Relaxed structures: amorphous Al0.7B0.3O0.6N0.6 on GaN

The learned potential PET-MAD made the insulator by melting and quenching. DFT then relaxed each cell, the stacks only partly.

A periodic stack with two interfaces, and hydrogen caps where the channel is cut (Al45B19Ga120H18N162O42), relaxed in r2SCAN:
406
Lattice="9.5674 5.5237 0 -9.5674 5.5237 0 0 0 47.3675" pbc="T T T"
Ga -4.722 2.763 0.051
Ga 3.178 5.46 0.14
Ga 6.252 5.544 0.098
Ga -4.772 8.271 0.071
Ga -6.365 5.417 0.221
N 0.004 1.823 0.603
N -1.591 4.584 0.565
N 7.92 4.622 0.608
N -0.057 7.348 0.561
N -3.156 7.352 0.595
N 3.2 7.37 0.605
N -3.131 1.856 0.667
N -4.706 4.59 0.703
N 1.552 4.553 0.679
N -6.37 7.325 0.662
N 1.532 10.118 0.66
N 4.767 4.54 0.772
Ga -1.598 4.599 2.549
Ga -0.016 7.363 2.545
Ga -3.173 1.848 2.606
Ga -0.003 1.836 2.568
Ga 3.189 1.847 2.614
Ga -4.758 4.602 2.624
Ga 1.58 4.594 2.612
Ga -3.174 7.36 2.562
Ga 3.187 7.376 2.581
Ga -1.597 10.123 2.566
Ga 1.571 10.123 2.601
Ga 4.786 4.592 2.667
N 0 0 3.237
N -4.784 2.762 3.237
N -1.595 2.762 3.237
N 1.595 2.762 3.237
N 4.784 2.762 3.237
N -6.378 5.524 3.237
N -3.189 5.524 3.237
N 0 5.524 3.237
N 3.189 5.524 3.237
N 6.378 5.524 3.237
N -1.595 8.286 3.237
N 1.595 8.286 3.237
Ga 0 0 5.194
Ga -4.784 2.762 5.194
Ga -1.595 2.762 5.194
Ga 1.595 2.762 5.194
Ga 4.784 2.762 5.194
Ga -6.378 5.524 5.194
Ga -3.189 5.524 5.194
Ga 0 5.524 5.194
Ga 3.189 5.524 5.194
Ga 6.378 5.524 5.194
Ga -1.595 8.286 5.194
Ga 1.595 8.286 5.194
N -3.189 1.841 5.834
N 0 1.841 5.834
N 3.189 1.841 5.834
N -7.973 4.603 5.834
N -4.784 4.603 5.834
N -1.595 4.603 5.834
N 1.595 4.603 5.834
N 4.784 4.603 5.834
N 7.973 4.603 5.834
N -3.189 7.365 5.834
N 0 7.365 5.834
N 3.189 7.365 5.834
Ga -3.189 1.841 7.791
Ga 0 1.841 7.791
Ga 3.189 1.841 7.791
Ga -7.973 4.603 7.791
Ga -4.784 4.603 7.791
Ga -1.595 4.603 7.791
Ga 1.595 4.603 7.791
Ga 4.784 4.603 7.791
Ga 7.973 4.603 7.791
Ga -3.189 7.365 7.791
Ga 0 7.365 7.791
Ga 3.189 7.365 7.791
N 0 0 8.432
N -4.784 2.762 8.432
N -1.595 2.762 8.432
N 1.595 2.762 8.432
N 4.784 2.762 8.432
N -6.378 5.524 8.432
N -3.189 5.524 8.432
N 0 5.524 8.432
N 3.189 5.524 8.432
N 6.378 5.524 8.432
N -1.595 8.286 8.432
N 1.595 8.286 8.432
Ga 0 0 10.389
Ga -4.784 2.762 10.389
Ga -1.595 2.762 10.389
Ga 1.595 2.762 10.389
Ga 4.784 2.762 10.389
Ga -6.378 5.524 10.389
Ga -3.189 5.524 10.389
Ga 0 5.524 10.389
Ga 3.189 5.524 10.389
Ga 6.378 5.524 10.389
Ga -1.595 8.286 10.389
Ga 1.595 8.286 10.389
N -3.189 1.841 11.029
N 0 1.841 11.029
N 3.189 1.841 11.029
N -7.973 4.603 11.029
N -4.784 4.603 11.029
N -1.595 4.603 11.029
N 1.595 4.603 11.029
N 4.784 4.603 11.029
N 7.973 4.603 11.029
N -3.189 7.365 11.029
N 0 7.365 11.029
N 3.189 7.365 11.029
H -3.189 1.841 12.049
H 0 1.841 12.049
H 3.189 1.841 12.049
H -7.973 4.603 12.049
H -1.595 4.603 12.049
H 4.784 4.603 12.049
H -3.189 7.365 12.049
H 0 7.365 12.049
H 3.189 7.365 12.049
H -3.189 1.841 16.009
H 0 1.841 16.009
H 3.189 1.841 16.009
H -7.973 4.603 16.009
H -1.595 4.603 16.009
H 4.784 4.603 16.009
H -3.189 7.365 16.009
H 0 7.365 16.009
H 3.189 7.365 16.009
N -3.189 1.841 17.029
N 0 1.841 17.029
N 3.189 1.841 17.029
N -7.973 4.603 17.029
N -4.784 4.603 17.029
N -1.595 4.603 17.029
N 1.595 4.603 17.029
N 4.784 4.603 17.029
N 7.973 4.603 17.029
N -3.189 7.365 17.029
N 0 7.365 17.029
N 3.189 7.365 17.029
Ga 0 0 17.669
Ga -4.784 2.762 17.669
Ga -1.595 2.762 17.669
Ga 1.595 2.762 17.669
Ga 4.784 2.762 17.669
Ga -6.378 5.524 17.669
Ga -3.189 5.524 17.669
Ga 0 5.524 17.669
Ga 3.189 5.524 17.669
Ga 6.378 5.524 17.669
Ga -1.595 8.286 17.669
Ga 1.595 8.286 17.669
N 0 0 19.626
N -4.784 2.762 19.626
N -1.595 2.762 19.626
N 1.595 2.762 19.626
N 4.784 2.762 19.626
N -6.378 5.524 19.626
N -3.189 5.524 19.626
N 0 5.524 19.626
N 3.189 5.524 19.626
N 6.378 5.524 19.626
N -1.595 8.286 19.626
N 1.595 8.286 19.626
Ga -3.189 1.841 20.266
Ga 0 1.841 20.266
Ga 3.189 1.841 20.266
Ga -7.973 4.603 20.266
Ga -4.784 4.603 20.266
Ga -1.595 4.603 20.266
Ga 1.595 4.603 20.266
Ga 4.784 4.603 20.266
Ga 7.973 4.603 20.266
Ga -3.189 7.365 20.266
Ga 0 7.365 20.266
Ga 3.189 7.365 20.266
N -3.189 1.841 22.223
N 0 1.841 22.223
N 3.189 1.841 22.223
N -7.973 4.603 22.223
N -4.784 4.603 22.223
N -1.595 4.603 22.223
N 1.595 4.603 22.223
N 4.784 4.603 22.223
N 7.973 4.603 22.223
N -3.189 7.365 22.223
N 0 7.365 22.223
N 3.189 7.365 22.223
Ga 0 0 22.863
Ga -4.784 2.762 22.863
Ga -1.595 2.762 22.863
Ga 1.595 2.762 22.863
Ga 4.784 2.762 22.863
Ga -6.378 5.524 22.863
Ga -3.189 5.524 22.863
Ga 0 5.524 22.863
Ga 3.189 5.524 22.863
Ga 6.378 5.524 22.863
Ga -1.595 8.286 22.863
Ga 1.595 8.286 22.863
N 0 0 24.82
N -4.784 2.762 24.82
N -1.595 2.762 24.82
N 1.595 2.762 24.82
N 4.784 2.762 24.82
N -6.378 5.524 24.82
N -3.189 5.524 24.82
N 0 5.524 24.82
N 3.189 5.524 24.82
N 6.378 5.524 24.82
N -1.595 8.286 24.82
N 1.595 8.286 24.82
Ga -3.195 1.859 25.413
Ga -1.591 4.609 25.438
Ga -1.587 10.12 25.43
Ga -0.001 1.834 25.461
Ga 3.193 1.844 25.528
Ga -7.958 4.598 25.472
Ga -4.796 4.603 25.475
Ga 1.601 4.614 25.498
Ga 4.785 4.606 25.491
Ga -3.194 7.378 25.473
Ga -0.007 7.362 25.471
Ga 3.188 7.364 25.467
N -3.214 1.927 27.31
N -1.578 10.118 27.336
N -0.01 1.826 27.409
N -4.825 4.628 27.418
N -1.59 4.633 27.364
N -3.219 7.409 27.417
N -0.028 7.35 27.418
N 3.172 7.361 27.409
N 1.642 10.097 27.414
N 1.626 4.64 27.488
N 4.829 4.658 27.48
N 3.183 1.886 27.565
Ga 6.472 5.629 27.917
Ga -1.617 2.787 27.971
Ga -3.207 5.542 27.97
Ga 1.582 8.25 28.035
Ga 0.005 11.012 28.044
Ga 1.528 2.787 28.076
Ga -0.026 5.514 28.091
Ga -1.614 8.326 28.065
Ga 4.747 8.297 28.057
Ga 4.827 2.85 28.199
Ga -6.41 5.513 28.167
Ga 3.254 5.575 28.16
O 7.044 6 29.608
O 0.265 10.633 29.763
N -1.618 2.914 29.902
O 1.011 3.034 29.916
N -3.226 5.552 29.886
O 1.346 7.877 29.92
N 4.845 8.164 29.944
N -1.52 8.231 29.989
N -0.135 5.292 30.126
O -6.184 5.644 30.07
N 3.405 5.812 30.146
N 4.964 2.89 30.203
B -2.043 1.479 30.396
B -0.307 3.69 30.426
Al -3.307 3.772 30.528
Al -1.662 6.414 30.531
Al -4.712 6.555 30.499
Al 0.066 9.119 30.509
B 4.342 7.014 30.63
Al 1.547 6.225 30.659
Al -2.912 8.67 31.171
Al 4.14 4.33 31.25
Al 1.447 2.543 31.571
N -2.251 1.305 31.779
O -0.191 3.373 31.895
Al -6.578 5.384 31.973
B 6.091 6.068 31.973
N 4.8 6.788 32.016
O -2.472 7.043 32.05
O 2.751 3.658 32.217
N 5.928 4.583 32.225
O -5 6.225 32.219
O 0.324 9.128 32.197
N 1.567 0.921 32.26
N -3.138 4.03 32.421
O 1.618 6.56 32.403
Al -1.724 2.787 32.739
Al 1.693 8.334 32.798
Al -4.557 2.846 33.004
Al -3.44 5.826 32.965
N -6.275 3.803 33.081
Al 0.737 0.961 33.826
B 1.5 6.438 33.913
O -0.932 1.795 34.11
Al 2.577 3.762 34.055
O -3.278 1.998 34.165
Al 5.79 4.767 34.186
N 1.258 5.076 34.392
N 1.598 7.669 34.537
B -2.183 1.264 34.558
O 1.762 2.288 34.676
N -3.467 6.338 34.725
N 4.193 4.212 34.753
Al 2.497 9.226 34.962
B 0.117 4.938 35.114
N -8.453 5.172 35.157
N 7.315 5.463 35.157
B -4.596 6.291 35.416
N -1.062 4.895 35.701
Al -0.659 9.961 35.678
Al -2.017 6.542 35.935
Al -7.427 6.652 35.93
B 3.955 4.883 36.029
N -1.349 8.255 36.107
O 4.64 6.065 36.21
N -5.681 6.192 36.179
N 3.573 8.884 36.459
O 3.113 4.341 36.959
Al 4.858 7.605 36.983
N -2.837 2.357 37.23
Al 7.214 6.045 37.203
Al -1.846 4.03 37.27
O -2.843 5.704 37.437
Al -5.759 4.929 37.539
O 1.769 1.683 37.572
N -0.711 10.617 37.579
Al -1.006 8.705 37.816
Al 2.284 8.325 37.858
O 6.158 4.849 38.125
Al 2.799 3.147 38.172
O -7.428 4.577 38.165
B 5.434 3.829 38.348
O -0.479 4.268 38.35
O 0.611 7.868 38.348
Al -8.724 5.811 38.368
N 3.732 7.432 38.621
N -4.81 8.222 38.578
Al -3.531 6.702 38.811
O -1.882 7.647 39.066
B 0.461 4.432 39.315
N -5.03 5.456 39.28
O 1.697 3.851 39.35
B 4.384 8.013 39.594
Al -0.285 7.13 39.72
B -4.156 4.562 40.09
N -8.4 6.113 40.153
O -2.94 5.135 40.387
N 0.116 5.466 40.442
Al -6.569 5.827 40.472
N -4.607 3.24 40.555
O -1.04 2.906 40.655
O 0.139 8.405 40.958
Al -0.074 1.62 41.118
Al -1.437 4.461 41.225
Al 0.65 10.18 41.351
O -7.025 4.386 41.487
N 8.56 5.562 41.492
N -6.17 7.256 41.748
Al 1.171 5.95 41.931
N 2.777 6.97 42.019
Al 3.665 8.595 41.961
B 2.151 1.863 42.314
B 0.104 8.134 42.346
B 7.684 5.993 42.375
B -5.064 7.03 42.73
N 0.912 1.875 42.807
O -0.006 6.92 42.846
O -1.383 4.521 42.948
O -3.872 7.612 42.945
B 3.128 6.06 43.006
O 0.321 9.301 43.042
O 2.137 5.003 43.196
O -4.809 3.34 43.344
N 7.003 6.433 43.43
O -5.478 6.097 43.695
O 4.281 6.089 43.797
Al 5.584 7.397 44.231
Al 0.145 1.752 44.617
Al -3.212 7.439 44.647
Al -4.722 4.611 44.71
Al -1.437 4.592 44.651
Al 7.339 5.17 44.839
Al -0.015 9.259 44.803
Al 1.76 4.406 44.893
B 4.41 5.479 45.136
Al -6.236 6.981 45.127
N -3.015 5.563 45.239
N -1.878 8.738 45.178
O -1.22 2.857 45.337
N 9.182 5.573 45.315
N 1.758 2.512 45.372
O 0.167 5.106 45.435
O -4.324 3.022 45.622
N 5.752 5.728 45.617
O -4.756 7.889 45.574
O 1.269 8.446 45.558
N 3.225 5.063 45.707
O -6.108 5.329 45.769
Ga -3.165 5.524 47.231
Ga -1.642 8.346 47.203
Ga -1.556 2.749 47.279
Ga 0.018 5.498 47.331
Ga 9.517 5.522 47.272
Ga 1.571 8.278 47.316
Ga 1.614 2.711 47.352

A periodic stack with two interfaces, and hydrogen caps where the channel is cut (Al45B19Ga120H18N162O42), relaxed in r2SCAN:
406
Lattice="9.5674 5.5237 0 -9.5674 5.5237 0 0 0 45.8132" pbc="T T T"
Ga -1.699 2.799 0.035
Ga 6.31 5.567 0.034
Ga 1.536 2.68 0.132
Ga -1.699 8.33 0.058
Ga 4.71 8.253 0.076
Ga 9.414 5.523 0.279
N 4.68 4.64 0.549
N -0.002 7.473 0.494
N -4.811 4.587 0.585
N 1.532 4.58 0.573
N -1.655 4.652 0.621
N -6.39 7.288 0.611
N -3.255 7.366 0.643
N -0.119 1.881 0.695
N 3.08 7.423 0.652
N 6.315 7.387 0.697
N 7.829 4.607 0.767
N -8.086 4.69 0.816
Ga 4.766 4.607 2.541
Ga 0.012 7.394 2.532
Ga -3.195 1.844 2.623
Ga -0.018 1.854 2.638
Ga -4.781 4.608 2.563
Ga -1.607 4.614 2.568
Ga 1.592 4.609 2.566
Ga -6.365 7.345 2.574
Ga -3.202 7.358 2.576
Ga 3.169 7.373 2.582
Ga -7.973 4.604 2.675
Ga 7.948 4.598 2.666
N 0 0 3.237
N -4.784 2.762 3.237
N -1.595 2.762 3.237
N 1.595 2.762 3.237
N 4.784 2.762 3.237
N -6.378 5.524 3.237
N -3.189 5.524 3.237
N 0 5.524 3.237
N 3.189 5.524 3.237
N 6.378 5.524 3.237
N -1.595 8.286 3.237
N 1.595 8.286 3.237
Ga 0 0 5.194
Ga -4.784 2.762 5.194
Ga -1.595 2.762 5.194
Ga 1.595 2.762 5.194
Ga 4.784 2.762 5.194
Ga -6.378 5.524 5.194
Ga -3.189 5.524 5.194
Ga 0 5.524 5.194
Ga 3.189 5.524 5.194
Ga 6.378 5.524 5.194
Ga -1.595 8.286 5.194
Ga 1.595 8.286 5.194
N -3.189 1.841 5.835
N 0 1.841 5.835
N 3.189 1.841 5.835
N -7.973 4.603 5.835
N -4.784 4.603 5.835
N -1.595 4.603 5.835
N 1.595 4.603 5.835
N 4.784 4.603 5.835
N 7.973 4.603 5.835
N -3.189 7.365 5.835
N 0 7.365 5.835
N 3.189 7.365 5.835
Ga -3.189 1.841 7.792
Ga 0 1.841 7.792
Ga 3.189 1.841 7.792
Ga -7.973 4.603 7.792
Ga -4.784 4.603 7.792
Ga -1.595 4.603 7.792
Ga 1.595 4.603 7.792
Ga 4.784 4.603 7.792
Ga 7.973 4.603 7.792
Ga -3.189 7.365 7.792
Ga 0 7.365 7.792
Ga 3.189 7.365 7.792
N 0 0 8.432
N -4.784 2.762 8.432
N -1.595 2.762 8.432
N 1.595 2.762 8.432
N 4.784 2.762 8.432
N -6.378 5.524 8.432
N -3.189 5.524 8.432
N 0 5.524 8.432
N 3.189 5.524 8.432
N 6.378 5.524 8.432
N -1.595 8.286 8.432
N 1.595 8.286 8.432
Ga 0 0 10.389
Ga -4.784 2.762 10.389
Ga -1.595 2.762 10.389
Ga 1.595 2.762 10.389
Ga 4.784 2.762 10.389
Ga -6.378 5.524 10.389
Ga -3.189 5.524 10.389
Ga 0 5.524 10.389
Ga 3.189 5.524 10.389
Ga 6.378 5.524 10.389
Ga -1.595 8.286 10.389
Ga 1.595 8.286 10.389
N -3.189 1.841 11.029
N 0 1.841 11.029
N 3.189 1.841 11.029
N -7.973 4.603 11.029
N -4.784 4.603 11.029
N -1.595 4.603 11.029
N 1.595 4.603 11.029
N 4.784 4.603 11.029
N 7.973 4.603 11.029
N -3.189 7.365 11.029
N 0 7.365 11.029
N 3.189 7.365 11.029
H -3.189 1.841 12.049
H 0 1.841 12.049
H 3.189 1.841 12.049
H -7.973 4.603 12.049
H -1.595 4.603 12.049
H 4.784 4.603 12.049
H -3.189 7.365 12.049
H 0 7.365 12.049
H 3.189 7.365 12.049
H -3.189 1.841 16.009
H 0 1.841 16.009
H 3.189 1.841 16.009
H -7.973 4.603 16.009
H -1.595 4.603 16.009
H 4.784 4.603 16.009
H -3.189 7.365 16.009
H 0 7.365 16.009
H 3.189 7.365 16.009
N -3.189 1.841 17.029
N 0 1.841 17.029
N 3.189 1.841 17.029
N -7.973 4.603 17.029
N -4.784 4.603 17.029
N -1.595 4.603 17.029
N 1.595 4.603 17.029
N 4.784 4.603 17.029
N 7.973 4.603 17.029
N -3.189 7.365 17.029
N 0 7.365 17.029
N 3.189 7.365 17.029
Ga 0 0 17.669
Ga -4.784 2.762 17.669
Ga -1.595 2.762 17.669
Ga 1.595 2.762 17.669
Ga 4.784 2.762 17.669
Ga -6.378 5.524 17.669
Ga -3.189 5.524 17.669
Ga 0 5.524 17.669
Ga 3.189 5.524 17.669
Ga 6.378 5.524 17.669
Ga -1.595 8.286 17.669
Ga 1.595 8.286 17.669
N 0 0 19.626
N -4.784 2.762 19.626
N -1.595 2.762 19.626
N 1.595 2.762 19.626
N 4.784 2.762 19.626
N -6.378 5.524 19.626
N -3.189 5.524 19.626
N 0 5.524 19.626
N 3.189 5.524 19.626
N 6.378 5.524 19.626
N -1.595 8.286 19.626
N 1.595 8.286 19.626
Ga -3.189 1.841 20.266
Ga 0 1.841 20.266
Ga 3.189 1.841 20.266
Ga -7.973 4.603 20.266
Ga -4.784 4.603 20.266
Ga -1.595 4.603 20.266
Ga 1.595 4.603 20.266
Ga 4.784 4.603 20.266
Ga 7.973 4.603 20.266
Ga -3.189 7.365 20.266
Ga 0 7.365 20.266
Ga 3.189 7.365 20.266
N -3.189 1.841 22.223
N 0 1.841 22.223
N 3.189 1.841 22.223
N -7.973 4.603 22.223
N -4.784 4.603 22.223
N -1.595 4.603 22.223
N 1.595 4.603 22.223
N 4.784 4.603 22.223
N 7.973 4.603 22.223
N -3.189 7.365 22.223
N 0 7.365 22.223
N 3.189 7.365 22.223
Ga 0 0 22.863
Ga -4.784 2.762 22.863
Ga -1.595 2.762 22.863
Ga 1.595 2.762 22.863
Ga 4.784 2.762 22.863
Ga -6.378 5.524 22.863
Ga -3.189 5.524 22.863
Ga 0 5.524 22.863
Ga 3.189 5.524 22.863
Ga 6.378 5.524 22.863
Ga -1.595 8.286 22.863
Ga 1.595 8.286 22.863
N 0 0 24.82
N -4.784 2.762 24.82
N -1.595 2.762 24.82
N 1.595 2.762 24.82
N 4.784 2.762 24.82
N -6.378 5.524 24.82
N -3.189 5.524 24.82
N 0 5.524 24.82
N 3.189 5.524 24.82
N 6.378 5.524 24.82
N -1.595 8.286 24.82
N 1.595 8.286 24.82
Ga -3.17 1.852 25.445
Ga 4.787 4.592 25.414
Ga -6.368 7.365 25.434
Ga -1.571 10.114 25.428
Ga 0.018 1.845 25.457
Ga -4.759 4.603 25.46
Ga -1.59 4.61 25.517
Ga 1.58 4.607 25.465
Ga 0.025 7.345 25.538
Ga -3.183 7.357 25.463
Ga 3.169 7.384 25.473
Ga 1.606 10.108 25.472
N 0.131 1.86 27.397
N -4.662 4.547 27.403
N -7.886 4.566 27.396
N 1.643 4.597 27.398
N 4.865 4.586 27.375
N -3.149 7.333 27.386
N -6.267 7.353 27.361
N 3.195 7.39 27.416
N -1.496 10.118 27.371
N -3.074 1.822 27.453
N -1.557 4.576 27.492
N 0.077 7.284 27.495
Ga 6.476 5.479 27.821
Ga 3.235 5.522 27.899
Ga 1.767 2.772 27.997
Ga -9.442 5.521 27.993
Ga -6.268 5.501 27.966
Ga 4.831 8.232 27.969
Ga -4.701 8.271 28.029
Ga -1.447 2.744 28.096
Ga -3.122 5.535 28.14
Ga -1.529 8.228 28.07
Ga 0.07 5.448 28.299
Ga 1.581 8.292 28.299
O 3.485 5.572 29.71
N -6.121 5.38 29.814
O 4.818 7.679 29.802
O -0.981 2.236 29.943
O 4.877 2.852 29.916
O 2.108 2.951 29.859
N -9.399 5.544 29.899
N -1.734 8.329 29.86
N -0.09 4.773 30.042
N -3.499 5.802 30.085
N 1.402 8.618 30.177
B -0.955 0.869 30.312
B 3.836 6.727 30.28
B -4.878 5.287 30.397
Al -7.738 4.846 30.515
Al 0.484 3.138 30.653
Al -3.181 7.742 30.671
Al -0.823 9.586 30.745
N 7.584 5.674 30.947
Al 3.51 3.125 31.009
B -3.058 5.044 31.334
B -0.537 5.415 31.262
Al -4.6 2.694 31.578
N 3.434 7.086 31.594
N -4.51 4.552 31.692
Al 1.579 7.52 31.66
N -1.843 4.946 31.982
N 0.2 6.384 31.962
N 1.058 2.219 32.129
B 6.817 5.92 32.116
B 2.171 1.346 32.252
O 4.208 4.21 32.322
N -7.558 5.379 32.306
N -5.943 7.252 32.386
N -2.938 8.093 32.526
N 5.914 6.977 32.556
N -0.65 9.162 32.563
Al -1.177 7.237 32.743
Al -5.78 5.432 32.842
Al 4.279 5.91 32.776
O 6.861 5.012 33.163
B -2.014 9.302 33.175
Al -4.634 8.318 33.35
N 1.787 8.349 33.489
Al 0.836 9.917 33.456
Al 0.262 1.892 33.733
O -1.242 2.713 33.689
Al -1.781 4.503 34.017
B 2.533 7.422 34.02
O -1.643 6.336 34.231
N 3.338 6.369 34.237
Al -2.778 1.946 34.262
N -3.403 3.647 34.4
B -4.518 4.271 34.551
N -5.597 5.039 34.61
N -9.176 5.692 34.759
O -1.763 9.091 34.75
O 1.195 2.723 34.986
O -4.152 7.902 35.041
Al -2.39 7.501 35.294
O 3.996 4.429 35.493
B 3.582 5.748 35.534
Al 8.281 5.113 35.645
O -1.127 4.376 35.811
N 7.134 6.533 35.775
Al 1.548 1.186 35.944
Al 0.164 3.325 36.263
Al -5.388 5.547 36.412
O -6.318 7.066 36.352
Al 4.289 3.02 36.522
N 3.424 6.547 36.662
N -3.597 5.74 36.921
N -1.548 7.145 37.071
N 0.606 1.863 37.387
Al -0.95 5.354 37.356
B -3.011 6.948 37.397
Al 6.363 6.903 37.383
Al 3.15 8.17 37.358
N -6.276 4.449 37.534
O 0.692 4.529 37.517
N -1.145 10.046 37.518
O -4.014 2.847 37.78
O 1.351 8.115 37.751
N -3.826 8.062 37.902
Al -0.384 8.38 37.891
O 3.238 3.782 38.007
O 5.481 5.434 37.965
Al 3.693 5.538 38.148
Al -3.431 4.418 38.219
Al -0.443 0.644 38.308
Al 6.649 4.173 38.252
Al 1.605 3.187 38.355
O -2.004 1.306 38.835
N -1.591 4.759 39.016
Al -6.127 4.931 39.276
N 3.171 6.786 39.413
O -6.447 6.731 39.495
Al -4.689 7.184 39.471
Al 1.654 7.82 39.502
N -4.292 5.277 39.677
O -0.161 7.891 39.663
O 0.468 0.418 39.789
O 6.764 4.5 40.01
O 1.057 3.096 40.053
O 2.601 9.213 40.322
Al -0.253 4.288 40.382
Al -2.643 5.239 40.512
Al 7.103 6.305 40.485
O 5.024 3.002 40.552
Al 1.987 1.587 40.8
Al 4.145 7.488 40.763
B 6.037 3.757 40.915
B 0.129 0.167 41.132
O 0.505 5.768 41.229
Al -0.564 7.292 41.326
N 5.802 7.203 41.386
O -1.607 4.072 41.545
N -2.296 6.698 41.608
N 8.412 5.823 41.663
N -8.169 5.6 41.868
N 2.93 2.378 42.23
O 6.422 3.957 42.232
O 3.191 7.834 42.242
Al 1.986 9.266 42.175
O -4.658 6.507 42.264
O 0.478 8.336 42.258
B -3.295 6.334 42.644
B -5.365 7.567 42.751
O 1.036 3.748 42.865
Al 1.208 5.49 42.894
B 1.9 2.764 43.085
Al 7.925 4.949 43.188
Al 6.259 7.398 43.158
Al -1.602 4.538 43.27
B 3.492 7.171 43.432
B -3.407 8.794 43.44
Al -8.26 5.733 43.653
N -2.993 5.583 43.809
N -4.65 8.308 43.843
O -0.241 5.542 43.944
N 2.685 6.107 43.867
O -2.05 2.932 43.979
O 6.64 5.887 44.026
O 4.672 7.673 44.056
O -2.184 8.883 44.115
O 1.599 1.913 44.198
N -7.207 4.27 44.165
O -0.274 10.873 44.258
Ga -3.259 5.569 45.648
Ga 4.72 2.749 45.736
Ga 3.067 5.601 45.689
Ga 1.628 8.534 45.655
Ga -6.469 5.358 45.765
Ga -0.067 5.583 45.8
